Relaxed point defects in Al8Sb2Te9 (P21)

Each is one defect in a periodic cell, named by the atoms that it adds and removes. Nearby atoms may have rearranged, and its site needn't be the most stable one. Unless it was free, the lattice is the bulk crystal's, which may come from another functional.

One interstitial Te atom (Al32Sb8Te37, charge -2), relaxed in r2SCAN+rVV10:
77
Lattice="0.6552 6.9749 -11.2077 0.6552 -6.9749 -11.2077 -15.1579 0 -0.0063" pbc="T T T"
Te -1.332 -0.788 -20.684
Al -10.063 0.056 -20.215
Te -12.489 -0.868 -19.73
Al -6.116 0.178 -19.248
Te -8.418 -0.854 -18.375
Al -2.006 -0.013 -18.36
Te -4.377 -0.972 -17.57
Al -12.982 -0.088 -17.255
Sb -12.973 2.58 -17.198
Sb -0.255 -0.914 -16.623
Al -0.226 -3.578 -16.509
Al -0.242 3.43 -16.529
Te -8.896 2.464 -16.061
Te -11.217 -0.828 -15.471
Al -11.278 -3.497 -15.322
Te -4.825 2.673 -15.265
Al -11.285 3.426 -15.33
Te -4.785 -4.32 -15.239
Al -5.062 -0.02 -15.193
Al -7.123 -3.37 -14.367
Sb -7.467 -0.757 -14.442
Al -7.161 3.589 -14.342
Al -0.828 0.038 -14.245
Te -0.668 -4.295 -13.989
Te -0.723 2.693 -14.033
Te -3.196 -0.807 -13.523
Al -3.106 -3.467 -13.398
Al -3.146 3.525 -13.425
Al -12.377 0.134 -13.228
Te -11.92 -4.337 -13.004
Te -11.968 2.68 -13.013
Te 0.581 -0.917 -12.421
Te -14.271 5.999 -12.246
Te -7.815 -4.25 -11.978
Al -6.934 -0.024 -11.97
Te -7.804 2.54 -11.992
Te -10.999 -1.157 -11.546
Te -10.16 6.042 -11.392
Te -3.596 -4.447 -11.006
Te -3.623 2.591 -11.007
Te -4.911 -0.768 -10.387
Al -5.95 -3.238 -10.257
Al -6.056 3.501 -10.258
Te -5.922 6.179 -10.343
Te 0.425 -4.46 -10.144
Te 0.367 2.517 -10.117
Te -8.267 -1.027 -9.977
Al -1.747 -3.396 -9.301
Al -1.791 3.625 -9.282
Te -1.53 -0.83 -9.221
Te -10.688 2.566 -9.17
Te -10.683 -4.262 -9.062
Al -10.592 -0.164 -9.065
Al -13.145 -3.451 -8.424
Te -13.09 -0.806 -8.359
Al -13.101 3.402 -8.415
Al -6.785 0.005 -8.109
Sb -6.531 -4.19 -7.838
Sb -6.473 2.639 -7.812
Al -8.939 3.422 -7.382
Al -8.957 -3.335 -7.195
Al -2.621 -0.034 -7.052
Te -2.782 -4.325 -7.005
Te -2.773 2.644 -6.979
Te -9.198 -0.76 -6.694
Te -4.994 -0.986 -6.303
Al -13.642 -0.111 -5.895
Sb -13.606 2.561 -5.949
Sb -0.926 -0.884 -5.212
Te -9.543 2.568 -4.9
Te -11.802 -0.879 -4.17
Al -5.59 -0.025 -3.894
Sb -8.031 -0.766 -3.288
Al -1.358 -0.011 -2.772
Te -3.819 -0.792 -2.07
Al -12.736 0.075 -1.893
Al -8.398 0.055 -0.839

One interstitial Te atom (Al32Sb8Te37, charge -1, atomic moments summing to 0.5 μB), loosely relaxed in r2SCAN+rVV10:
77
Lattice="0.6552 6.9749 -11.2077 0.6552 -6.9749 -11.2077 -15.1579 0 -0.0063" pbc="T T T"
Te -1.311 -0.785 -20.682
Al -10.069 0.032 -20.212
Te -12.495 -0.862 -19.691
Al -6.096 0.175 -19.257
Te -8.404 -0.846 -18.379
Al -1.97 -0.006 -18.356
Te -4.339 -0.976 -17.583
Al -12.963 -0.092 -17.202
Sb -12.969 2.573 -17.157
Sb -0.244 -0.911 -16.583
Al -0.233 -3.576 -16.494
Al -0.241 3.422 -16.501
Te -8.876 2.471 -16.08
Te -11.157 -0.836 -15.442
Te -4.766 -4.318 -15.251
Al -11.265 -3.508 -15.325
Te -4.783 2.679 -15.276
Al -11.256 3.428 -15.319
Al -4.976 -0.014 -15.203
Sb -7.4 -0.755 -14.53
Al -7.103 -3.376 -14.392
Al -7.124 3.605 -14.384
Al -0.788 0.028 -14.19
Te -0.668 -4.298 -13.974
Te -0.694 2.689 -14
Al -3.106 -3.48 -13.392
Te -3.17 -0.813 -13.449
Al -3.124 3.524 -13.411
Al -12.272 0.157 -13.199
Te -11.942 -4.359 -13.022
Te -11.87 2.682 -12.969
Te 0.685 -0.911 -12.385
Te -14.265 5.989 -12.246
Al -6.919 0.043 -12.089
Te -7.848 -4.26 -12.016
Te -7.775 2.581 -12.029
Te -11.114 -1.292 -11.375
Te -10.16 6.031 -11.392
Te -3.606 -4.459 -11.001
Te -3.621 2.59 -10.998
Te -5.918 6.196 -10.368
Al -5.978 -3.307 -10.295
Te -5.051 -0.774 -10.328
Al -6.041 3.525 -10.268
Te -8.353 -0.977 -10.193
Te 0.419 -4.441 -10.133
Te 0.367 2.518 -10.119
Al -1.761 -3.385 -9.298
Te -1.637 -0.806 -9.288
Al -1.786 3.628 -9.275
Te -10.709 2.582 -9.164
Te -10.708 -4.289 -9.061
Al -10.7 -0.11 -8.966
Al -13.165 -3.46 -8.385
Al -13.129 3.411 -8.404
Te -13.185 -0.804 -8.295
Al -6.861 0.024 -8.161
Sb -6.52 -4.185 -7.849
Sb -6.485 2.64 -7.833
Al -8.939 3.44 -7.383
Al -8.962 -3.384 -7.238
Al -2.638 -0.03 -7.062
Te -2.769 -4.322 -6.995
Te -2.77 2.647 -6.975
Te -9.21 -0.782 -6.785
Te -5.026 -0.96 -6.332
Sb -13.614 2.569 -5.937
Al -13.677 -0.098 -5.834
Sb -0.961 -0.892 -5.204
Te -9.535 2.56 -4.913
Te -11.785 -0.876 -4.174
Al -5.577 -0.024 -3.907
Sb -8.029 -0.756 -3.337
Al -1.367 -0.013 -2.759
Te -3.827 -0.795 -2.063
Al -12.728 0.051 -1.888
Al -8.408 0.04 -0.875

One interstitial Sb atom (Al32Sb9Te36, charge +1), loosely relaxed in r2SCAN+rVV10:
77
Lattice="0.6552 6.9749 -11.2077 0.6552 -6.9749 -11.2077 -15.1579 0 -0.0063" pbc="T T T"
Te -1.467 -0.785 -20.596
Al -10.022 0.007 -20.233
Te -12.448 -0.84 -19.634
Al -6.028 0.106 -19.214
Te -8.378 -0.83 -18.377
Al -2.003 0.028 -18.243
Te -2.2 2.687 -18.036
Te -4.324 -0.985 -17.436
Sb -12.866 2.697 -17.34
Al -12.939 0.044 -17.187
Al -0.275 -3.53 -16.533
Sb -0.193 -0.87 -16.525
Al -0.145 3.407 -16.529
Te -8.833 2.499 -16.114
Al -11.207 -3.434 -15.457
Te -11.112 -0.781 -15.451
Al -11.221 3.46 -15.416
Te -4.795 -4.302 -15.237
Te -4.798 2.683 -15.188
Al -4.931 0.011 -15.04
Sb -7.386 -0.769 -14.56
Al -7.141 -3.382 -14.394
Al -7.144 3.608 -14.347
Te -0.772 -4.289 -14.06
Al -0.731 0.016 -14.111
Te -0.635 2.692 -14
Al -3.168 -3.431 -13.377
Al -3.08 3.527 -13.385
Te -3.116 -0.779 -13.251
Te -11.255 -4.424 -13.072
Al -11.874 0.233 -13.113
Te -11.846 2.786 -13.034
Te -14.184 6.202 -12.248
Te -14.226 -0.463 -12.142
Al -7.752 -0.004 -12.076
Te -7.822 -4.305 -12.003
Te -7.92 2.666 -11.991
Sb -13.568 -3.246 -11.562
Te -10.173 -0.973 -11.399
Te -10.138 5.965 -11.399
Te -3.681 -4.442 -10.996
Te -3.639 2.521 -11.015
Te -5.899 -0.802 -10.363
Te -5.912 6.153 -10.37
Al -6.041 -3.468 -10.271
Al -6.043 3.479 -10.312
Te 0.334 2.679 -10.102
Te 0.007 -4.824 -9.657
Te -1.955 -0.773 -9.403
Al -1.885 3.637 -9.265
Al -2.047 -3.312 -9.178
Te -10.742 2.679 -9.158
Te -10.603 -4.335 -9.122
Al -10.734 0.025 -9.012
Al -13.1 -3.396 -8.735
Te -13.183 -0.739 -8.42
Al -13.159 3.467 -8.355
Al -6.697 0.119 -8.009
Sb -6.416 -4.258 -7.798
Sb -6.449 2.727 -7.83
Al -8.911 3.482 -7.4
Al -8.871 -3.509 -7.302
Te -9.046 -0.828 -7.183
Al -2.601 0.001 -7.05
Te -2.813 2.658 -6.967
Te -4.961 -0.968 -6.26
Al -13.598 -0.072 -5.9
Sb -13.656 2.587 -5.911
Sb -0.869 -0.902 -5.266
Te -9.52 2.536 -4.986
Te -11.678 -0.846 -4.281
Al -5.541 -0.006 -3.836
Sb -8.007 -0.754 -3.364
Al -1.32 0 -2.836
Te -3.738 -0.791 -2.044
Al -12.589 0.018 -1.946
Al -8.401 -0.005 -0.879

One interstitial Sb atom (Al32Sb9Te36, charge +3), loosely relaxed in r2SCAN+rVV10:
77
Lattice="0.6552 6.9749 -11.2077 0.6552 -6.9749 -11.2077 -15.1579 0 -0.0063" pbc="T T T"
Sb 0.938 -0.533 -21.252
Te -1.907 -0.771 -20.642
Al -9.808 0.131 -20.29
Te -12.026 -0.917 -19.245
Al -5.974 0.114 -19.231
Te -8.3 -0.798 -18.371
Al -1.988 0.085 -18.158
Te -4.284 -0.994 -17.45
Sb -12.954 2.642 -17.098
Al -12.931 0.011 -16.92
Al -0.246 -3.578 -16.495
Sb -0.203 -0.914 -16.503
Al -0.241 3.439 -16.452
Te -8.873 2.491 -16.142
Te -11.007 -0.803 -15.364
Al -11.211 -3.464 -15.32
Al -11.184 3.487 -15.301
Te -4.799 -4.3 -15.249
Te -4.796 2.668 -15.248
Al -4.908 -0.002 -15.042
Sb -7.369 -0.762 -14.602
Al -7.145 -3.369 -14.401
Al -7.143 3.589 -14.397
Te -0.694 -4.241 -13.959
Al -0.682 -0.037 -14.026
Te -0.699 2.646 -13.97
Al -3.158 -3.435 -13.397
Al -3.129 3.503 -13.412
Te -3.113 -0.789 -13.257
Al -11.982 0.142 -13.063
Te -11.916 -4.186 -12.971
Te -11.882 2.716 -12.978
Te -14.102 5.944 -12.818
Te -14.202 -0.893 -12.275
Te -7.95 -4.297 -12.052
Al -7.77 -0.004 -12.12
Te -7.967 2.663 -12.056
Te -10.16 -0.979 -11.407
Te -10.196 5.998 -11.443
Te -3.713 -4.455 -11.028
Te -3.721 2.493 -11.031
Te -5.925 -0.817 -10.402
Te -6.014 6.129 -10.427
Al -6.12 -3.48 -10.319
Al -6.147 3.458 -10.326
Te 0.342 -4.392 -10.162
Te 0.324 3.216 -10.16
Te -1.932 -0.791 -9.495
Al -1.953 -3.354 -9.307
Te -10.679 -4.227 -9.17
Te -10.728 2.643 -9.172
Al -2.083 3.599 -9.242
Al -10.7 -0.021 -9.033
Te -13.165 -0.844 -8.467
Al -13.11 -3.536 -8.349
Al -13.075 3.395 -8.253
Al -6.71 0.106 -8.045
Sb -6.452 -4.247 -7.835
Sb -6.481 2.718 -7.833
Al -8.941 3.48 -7.358
Al -8.904 -3.475 -7.318
Te -9.046 -0.807 -7.163
Al -2.653 -0.062 -7.162
Te -2.785 -4.262 -6.94
Te -2.814 2.61 -6.926
Te -4.985 -0.993 -6.297
Al -13.592 -0.126 -5.943
Sb -13.628 2.535 -5.858
Sb -0.905 -0.884 -5.366
Te -9.542 2.522 -4.937
Te -11.663 -0.823 -4.287
Al -5.582 0.004 -3.893
Sb -8.031 -0.777 -3.42
Al -1.487 0.111 -3.01
Te -3.788 -0.8 -2.087
Al -12.477 0.267 -1.995
Al -8.448 0.019 -0.964

One interstitial Sb atom (Al32Sb9Te36, charge -1), loosely relaxed in r2SCAN+rVV10:
77
Lattice="0.6552 6.9749 -11.2077 0.6552 -6.9749 -11.2077 -15.1579 0 -0.0063" pbc="T T T"
Te -1.639 -0.727 -20.666
Al -10.577 0.26 -20.319
Te -13.318 0.478 -20.349
Al -5.924 0.216 -19.309
Te -11.48 -1.646 -18.671
Te -8.278 -0.59 -18.65
Al -1.973 0.023 -18.255
Te -4.317 -0.911 -17.475
Al -13.005 0.105 -17.442
Sb -12.908 2.732 -17.113
Sb -0.164 -0.855 -16.56
Al -0.253 -3.519 -16.548
Al -0.216 3.451 -16.493
Te -8.868 2.546 -16.111
Al -11.287 -3.318 -15.377
Te -11.271 -0.664 -15.326
Al -11.213 3.531 -15.261
Te -4.848 -4.231 -15.248
Te -4.811 2.745 -15.239
Al -4.956 0.06 -15.08
Sb -7.431 -0.673 -14.62
Al -7.209 -3.287 -14.422
Al -7.164 3.684 -14.392
Al -0.661 -0.003 -14.092
Te -0.738 -4.228 -14.038
Te -0.696 2.688 -14.007
Al -3.167 -3.4 -13.41
Al -3.118 3.565 -13.409
Te -3.115 -0.744 -13.334
Te -11.863 -4.197 -13.043
Al -12.049 0.202 -13.006
Te -11.899 2.779 -12.926
Te -14.225 6.03 -12.517
Te -14.293 -0.813 -12.212
Te -7.978 -4.218 -12.056
Al -7.827 0.084 -12.129
Te -7.957 2.768 -12.039
Te -10.187 -0.958 -11.4
Te -10.343 6.132 -11.369
Te -3.717 -4.372 -11.034
Te -3.705 2.584 -11.035
Te -5.943 6.259 -10.513
Sb 0.49 -4.082 -10.397
Al -6.115 -3.394 -10.352
Te -5.959 -0.716 -10.426
Al -6.097 3.593 -10.338
Te 0.269 2.762 -10.223
Te -2.039 -0.743 -9.482
Al -1.832 -3.326 -9.324
Al -1.926 3.708 -9.297
Te -10.713 2.591 -9.19
Te -10.662 -4.112 -9.09
Al -10.653 -0.014 -8.995
Al -13.133 -3.382 -8.39
Te -13.128 -0.69 -8.405
Al -13.218 3.147 -8.381
Al -6.706 0.223 -8.05
Sb -6.396 -4.142 -7.86
Sb -6.547 2.842 -7.866
Al -9.008 3.724 -7.42
Al -8.866 -3.442 -7.299
Te -8.992 -0.763 -7.126
Al -2.629 0.039 -7.145
Te -2.723 -4.291 -6.99
Te -2.819 2.7 -6.989
Te -4.988 -0.882 -6.29
Al -13.604 -0.135 -5.865
Sb -13.668 2.493 -5.852
Sb -0.929 -0.874 -5.352
Te -9.591 2.686 -5.008
Te -11.662 -0.792 -4.241
Al -5.605 0.067 -3.863
Sb -8.069 -0.676 -3.357
Al -1.363 0.066 -2.937
Te -3.767 -0.748 -2.124
Al -12.683 0.216 -1.984
Al -8.575 0.071 -0.869

One interstitial Sb atom (Al32Sb9Te36, charge -3), loosely relaxed in r2SCAN+rVV10:
77
Lattice="0.6552 6.9749 -11.2077 0.6552 -6.9749 -11.2077 -15.1579 0 -0.0063" pbc="T T T"
Te -1.348 -0.794 -20.65
Al -10.078 0.071 -20.278
Te -12.523 -0.842 -19.822
Al -6.111 0.071 -19.192
Te -8.467 -0.889 -18.433
Al -2.043 -0.007 -18.33
Te -4.356 -0.995 -17.454
Al -13.033 -0.059 -17.354
Sb -12.986 2.612 -17.251
Al -0.245 -3.572 -16.551
Sb -0.278 -0.899 -16.599
Al -0.25 3.441 -16.559
Te -8.932 2.449 -16.069
Te -11.212 -0.816 -15.655
Al -11.283 -3.486 -15.387
Al -11.285 3.503 -15.407
Te -4.802 -4.308 -15.201
Te -4.851 2.671 -15.223
Al -4.991 -0.01 -15.054
Sb -7.443 -0.805 -14.67
Al -7.213 3.609 -14.379
Al -7.173 -3.401 -14.341
Al -0.803 0.006 -14.179
Te -0.761 2.683 -14.061
Te -0.694 -4.287 -14.032
Al -3.122 -3.463 -13.36
Al -12.297 0.22 -13.436
Al -3.169 3.53 -13.397
Te -3.167 -0.794 -13.314
Te -12.087 2.772 -13.124
Te -11.894 -4.261 -13.038
Te -14.386 -0.915 -12.457
Al -8.169 -0.019 -12.264
Te -14.253 6.044 -12.299
Te -7.992 2.671 -12.056
Te -7.818 -4.303 -11.954
Te -10.658 -0.861 -11.817
Te -10.215 6.053 -11.446
Te -3.636 -4.455 -11.001
Te -3.68 2.525 -11.019
Al -6.137 3.396 -10.292
Te -5.961 6.09 -10.315
Te 0.439 -4.48 -10.187
Al -6.037 -3.199 -10.131
Te 0.33 2.549 -10.148
Te -4.714 -0.931 -9.963
Sb -7.949 -1.113 -9.921
Al -1.753 -3.409 -9.369
Al -1.858 3.612 -9.304
Te -1.326 -0.86 -9.204
Te -10.698 2.521 -9.165
Te -10.653 -4.247 -9.086
Al -10.305 -0.243 -8.999
Al -13.131 -3.454 -8.479
Te -12.905 -0.815 -8.502
Al -13.103 3.431 -8.47
Al -6.557 0.01 -8.06
Sb -6.514 -4.323 -7.773
Sb -6.474 2.661 -7.801
Al -8.962 3.39 -7.393
Al -8.899 -3.376 -7.199
Al -2.617 -0.072 -7.108
Te -2.782 -4.311 -7.044
Te -2.796 2.617 -6.998
Te -9.036 -0.847 -6.59
Te -4.93 -0.993 -6.152
Al -13.575 -0.099 -6.045
Sb -13.624 2.579 -6.012
Sb -0.853 -0.872 -5.29
Te -9.565 2.521 -4.918
Te -11.782 -0.808 -4.238
Al -5.548 -0.006 -3.787
Sb -8.001 -0.747 -3.263
Al -1.333 -0.005 -2.844
Te -3.749 -0.79 -2.005
Al -12.733 0.146 -1.948
Al -8.412 0.023 -0.818

One interstitial Sb atom (Al32Sb9Te36, charge +2, atomic moments summing to 0.5 μB), loosely relaxed in r2SCAN+rVV10:
77
Lattice="0.6552 6.9749 -11.2077 0.6552 -6.9749 -11.2077 -15.1579 0 -0.0063" pbc="T T T"
Te -1.385 -0.749 -20.625
Al -10.05 -0.004 -20.235
Te -12.484 -0.83 -19.638
Al -6.047 0.102 -19.232
Te -8.396 -0.831 -18.384
Al -2.001 0.008 -18.279
Te -2.153 2.676 -18.11
Te -4.327 -0.975 -17.46
Al -12.953 -0.053 -17.154
Sb -12.954 2.599 -17.104
Al -0.258 -3.561 -16.494
Sb -0.225 -0.902 -16.529
Al -0.231 3.445 -16.477
Te -8.839 2.49 -16.139
Al -11.181 -3.461 -15.488
Te -11.093 -0.81 -15.444
Al -11.176 3.472 -15.36
Te -4.762 -4.297 -15.238
Te -4.782 2.69 -15.21
Al -4.93 0.017 -15.06
Sb -7.384 -0.769 -14.593
Al -7.113 -3.375 -14.399
Al -7.134 3.604 -14.373
Al -0.807 0.05 -14.163
Te -0.684 -4.273 -13.975
Te -0.687 2.711 -13.974
Al -3.129 -3.437 -13.373
Al -3.127 3.544 -13.357
Te -3.14 -0.78 -13.247
Te -11.329 -4.501 -13.123
Al -11.868 0.26 -13.13
Te -11.821 2.804 -12.991
Te -14.27 -0.396 -12.214
Te -14.217 6.116 -12.243
Al -7.729 0.002 -12.11
Te -7.811 -4.308 -12.012
Te -7.913 2.667 -12.015
Sb -13.338 -3.026 -11.565
Te -10.17 -0.964 -11.428
Te -10.139 5.964 -11.395
Te -3.652 -4.449 -10.994
Te -3.651 2.533 -10.988
Te -5.9 -0.802 -10.375
Te -5.909 6.155 -10.38
Al -6.033 -3.466 -10.274
Al -6.059 3.483 -10.31
Te 0.322 2.644 -10.087
Te 0.193 -4.651 -9.808
Te -1.94 -0.742 -9.418
Al -1.879 3.662 -9.257
Al -2.004 -3.28 -9.226
Te -10.749 2.656 -9.159
Te -10.704 -4.32 -9.113
Al -10.734 0.003 -9.026
Te -13.186 -0.824 -8.43
Al -13.162 3.47 -8.373
Al -13.107 -3.488 -8.327
Al -6.7 0.119 -8.02
Sb -6.45 -4.263 -7.811
Sb -6.456 2.726 -7.829
Al -8.919 3.476 -7.403
Al -8.898 -3.492 -7.328
Te -9.056 -0.821 -7.186
Al -2.619 0.018 -7.068
Te -2.806 2.674 -6.945
Te -4.962 -0.975 -6.28
Al -13.617 -0.083 -5.915
Sb -13.644 2.578 -5.932
Sb -0.893 -0.873 -5.265
Te -9.49 2.516 -4.982
Te -11.686 -0.849 -4.298
Al -5.55 -0.003 -3.86
Sb -8.016 -0.759 -3.384
Al -1.331 -0.001 -2.815
Te -3.763 -0.775 -2.052
Al -12.632 -0.069 -1.945
Al -8.394 -0.01 -0.896

One interstitial Sb atom (Al32Sb9Te36, charge -2, atomic moments summing to 0.4 μB), loosely relaxed in r2SCAN+rVV10:
77
Lattice="0.6552 6.9749 -11.2077 0.6552 -6.9749 -11.2077 -15.1579 0 -0.0063" pbc="T T T"
Te -1.334 -0.79 -20.638
Al -10.082 0.062 -20.29
Te -12.526 -0.834 -19.786
Al -6.11 0.073 -19.21
Te -8.473 -0.86 -18.429
Al -2.024 -0.009 -18.319
Te -4.348 -0.995 -17.475
Al -13.016 -0.066 -17.306
Sb -12.976 2.603 -17.227
Sb -0.271 -0.901 -16.569
Al -0.245 -3.573 -16.539
Al -0.244 3.426 -16.538
Te -8.93 2.469 -16.1
Te -11.203 -0.818 -15.581
Al -11.282 -3.49 -15.375
Al -11.287 3.487 -15.378
Te -4.796 -4.308 -15.207
Te -4.829 2.667 -15.23
Al -4.976 -0.012 -15.075
Sb -7.432 -0.811 -14.731
Al -7.168 -3.404 -14.351
Al -7.193 3.609 -14.411
Al -0.794 0 -14.144
Te -0.683 -4.29 -14.021
Te -0.743 2.678 -14.038
Al -3.115 -3.467 -13.371
Al -3.157 3.524 -13.392
Te -3.176 -0.802 -13.31
Al -12.299 0.202 -13.35
Te -12.048 2.75 -13.078
Te -11.892 -4.269 -13.029
Te -14.391 -0.933 -12.404
Al -8.14 0.034 -12.352
Te -14.247 6.045 -12.295
Te -8.004 2.696 -12.082
Te -7.798 -4.326 -11.964
Te -10.586 -0.903 -11.76
Te -10.213 6.043 -11.455
Te -3.621 -4.481 -11.003
Te -3.685 2.529 -11.016
Al -6.143 3.393 -10.304
Te -5.978 6.084 -10.344
Te 0.438 -4.461 -10.169
Al -5.971 -3.284 -10.148
Sb -7.738 -1.111 -10.075
Te 0.32 2.543 -10.139
Te -4.773 -0.893 -9.905
Al -1.757 -3.433 -9.341
Te -1.537 -0.835 -9.297
Al -1.861 3.616 -9.297
Te -10.701 2.566 -9.17
Te -10.672 -4.248 -9.127
Al -10.314 -0.172 -9.082
Al -13.129 -3.444 -8.452
Te -12.941 -0.803 -8.5
Al -13.122 3.44 -8.461
Al -6.713 0.022 -7.922
Sb -6.503 -4.315 -7.767
Sb -6.497 2.668 -7.807
Al -8.973 3.426 -7.38
Al -8.917 -3.407 -7.257
Al -2.629 -0.053 -7.076
Te -2.786 -4.309 -7.019
Te -2.803 2.624 -6.99
Te -9.11 -0.834 -6.701
Te -4.945 -0.985 -6.131
Al -13.568 -0.093 -6.037
Sb -13.623 2.582 -6.002
Sb -0.848 -0.885 -5.301
Te -9.569 2.52 -4.921
Te -11.784 -0.823 -4.23
Al -5.529 -0.004 -3.763
Sb -7.995 -0.751 -3.327
Al -1.321 -0.008 -2.85
Te -3.728 -0.797 -1.997
Al -12.726 0.141 -1.94
Al -8.424 0.005 -0.873

One interstitial Al atom (Al33Sb8Te36, charge +3), relaxed in r2SCAN+rVV10:
77
Lattice="0.6552 6.9749 -11.2077 0.6552 -6.9749 -11.2077 -15.1579 0 -0.0063" pbc="T T T"
Al 0.952 0.107 -21.224
Te -1.436 -0.79 -20.618
Al -9.936 0.108 -20.28
Te -12.367 -0.855 -19.519
Al -6.065 0.137 -19.21
Te -8.416 -0.799 -18.357
Al -1.972 0.068 -18.164
Te -4.305 -0.973 -17.487
Sb -12.959 2.624 -17.079
Al -12.982 -0.02 -16.998
Al -0.232 -3.57 -16.46
Sb -0.241 -0.902 -16.437
Al -0.234 3.46 -16.433
Te -8.866 2.517 -16.122
Te -11.036 -0.803 -15.437
Al -11.211 -3.467 -15.313
Al -11.188 3.487 -15.288
Te -4.772 -4.282 -15.227
Te -4.773 2.678 -15.217
Al -4.889 0.002 -15.044
Sb -7.357 -0.749 -14.593
Al -7.126 -3.357 -14.383
Al -7.123 3.607 -14.375
Al -0.679 0.003 -13.972
Te -0.679 -4.256 -13.925
Te -0.678 2.691 -13.946
Al -3.136 -3.427 -13.364
Al -3.12 3.517 -13.366
Te -3.113 -0.777 -13.224
Al -11.975 0.154 -13.101
Te -11.94 -4.206 -12.97
Te -11.878 2.724 -12.968
Te -14.171 -0.913 -12.28
Te -14.173 6.005 -12.329
Al -7.747 0.013 -12.106
Te -7.93 -4.286 -12.029
Te -7.921 2.682 -12.023
Te -10.155 -0.956 -11.419
Te -10.142 6.008 -11.414
Te -3.701 -4.441 -10.984
Te -3.684 2.544 -10.974
Te -5.911 -0.796 -10.369
Te -5.949 6.16 -10.352
Al -6.119 -3.457 -10.285
Al -6.111 3.489 -10.276
Te 0.375 2.622 -10.194
Te 0.357 -4.249 -10.126
Te -1.885 -0.752 -9.387
Al -2.008 -3.299 -9.251
Al -1.833 3.503 -9.278
Te -10.691 -4.229 -9.164
Te -10.727 2.69 -9.15
Al -10.701 0.024 -9.042
Te -13.16 -0.807 -8.435
Al -13.173 3.338 -8.376
Al -13.06 -3.466 -8.275
Al -6.715 0.128 -8.014
Sb -6.472 -4.23 -7.803
Sb -6.485 2.739 -7.79
Al -8.92 -3.452 -7.305
Al -8.953 3.481 -7.323
Te -9.068 -0.785 -7.155
Al -2.623 -0.004 -7.052
Te -2.781 -4.273 -6.911
Te -2.779 2.674 -6.939
Te -4.969 -0.968 -6.275
Al -13.598 -0.066 -5.912
Sb -13.608 2.599 -5.893
Sb -0.877 -0.857 -5.234
Te -9.535 2.521 -4.9
Te -11.739 -0.817 -4.201
Al -5.564 0.019 -3.869
Sb -8.017 -0.757 -3.392
Al -1.432 0.068 -2.827
Te -3.8 -0.789 -2.036
Al -12.529 0.227 -1.887
Al -8.378 0.032 -0.92

Te in place of one Al atom (Al31Sb8Te37, charge +3), relaxed in r2SCAN+rVV10:
76
Lattice="0.6552 6.9749 -11.2077 0.6552 -6.9749 -11.2077 -15.1579 0 -0.0063" pbc="T T T"
Te -1.25 -0.74 -20.542
Al -10.126 0.051 -20.134
Te -12.58 -0.769 -19.645
Al -6.049 0.112 -19.215
Te -8.394 -0.833 -18.364
Al -1.957 0.018 -18.202
Te -2.11 2.683 -18.092
Te -4.305 -0.987 -17.478
Sb -12.849 2.805 -17.162
Al -12.953 0.069 -17.142
Al -0.337 -3.506 -16.429
Sb -0.197 -0.828 -16.357
Al -0.18 3.403 -16.442
Te -8.826 2.412 -16.201
Te -11.065 -0.859 -15.514
Al -11.175 -3.535 -15.313
Al -11.043 3.509 -15.271
Te -4.803 -4.267 -15.229
Te -4.771 2.672 -15.236
Al -4.878 -0.017 -15.07
Sb -7.349 -0.755 -14.597
Al -7.152 -3.361 -14.375
Al -7.167 3.373 -14.378
Te -0.673 -4.234 -13.905
Al -0.66 0.026 -13.858
Te -0.65 2.706 -13.905
Al -3.119 3.511 -13.369
Al -3.141 -3.464 -13.322
Te -3.116 -0.797 -13.225
Al -11.846 0.11 -13.164
Te -11.876 -4.292 -12.997
Te -11.939 2.662 -13.03
Te -14.031 5.928 -12.562
Te -14.013 -1.091 -12.235
Al -7.699 -0.015 -12.111
Te -7.954 -4.288 -12.017
Te -7.972 2.638 -11.991
Te -10.092 -1.01 -11.481
Te -10.198 5.959 -11.255
Te -3.695 -4.493 -10.972
Te -3.681 2.556 -10.984
Te -5.875 -0.827 -10.396
Te -5.878 6.167 -10.375
Al -6.082 -3.495 -10.303
Al -6.094 3.492 -10.31
Te 0.292 2.626 -10.171
Te 0.268 -4.532 -10.115
Te -1.998 -0.816 -9.451
Al -1.883 -3.399 -9.26
Al -1.888 3.663 -9.266
Te -10.78 -4.284 -9.181
Al -10.85 0.023 -9.196
Te -10.791 2.686 -9.157
Te -13.454 -0.716 -9.077
Al -13.237 -3.419 -8.526
Al -13.212 3.524 -8.463
Al -6.817 0.119 -8.12
Sb -6.486 -4.247 -7.823
Sb -6.502 2.711 -7.837
Al -8.963 -3.501 -7.418
Al -8.96 3.476 -7.389
Te -9.186 -0.834 -7.31
Al -2.735 0.045 -7.174
Te -2.828 2.693 -6.95
Te -5.089 -0.994 -6.354
Te -13.617 -0.1 -5.994
Sb -13.678 2.747 -5.939
Sb -1.119 -0.867 -5.261
Te -9.493 2.504 -4.947
Te -10.945 -0.844 -3.991
Al -5.652 0.065 -4.012
Sb -8.091 -0.938 -3.122
Al -1.33 0.084 -2.783
Te -3.855 -0.789 -2.17
Al -12.436 0.124 -1.906
Al -8.52 0.038 -0.674
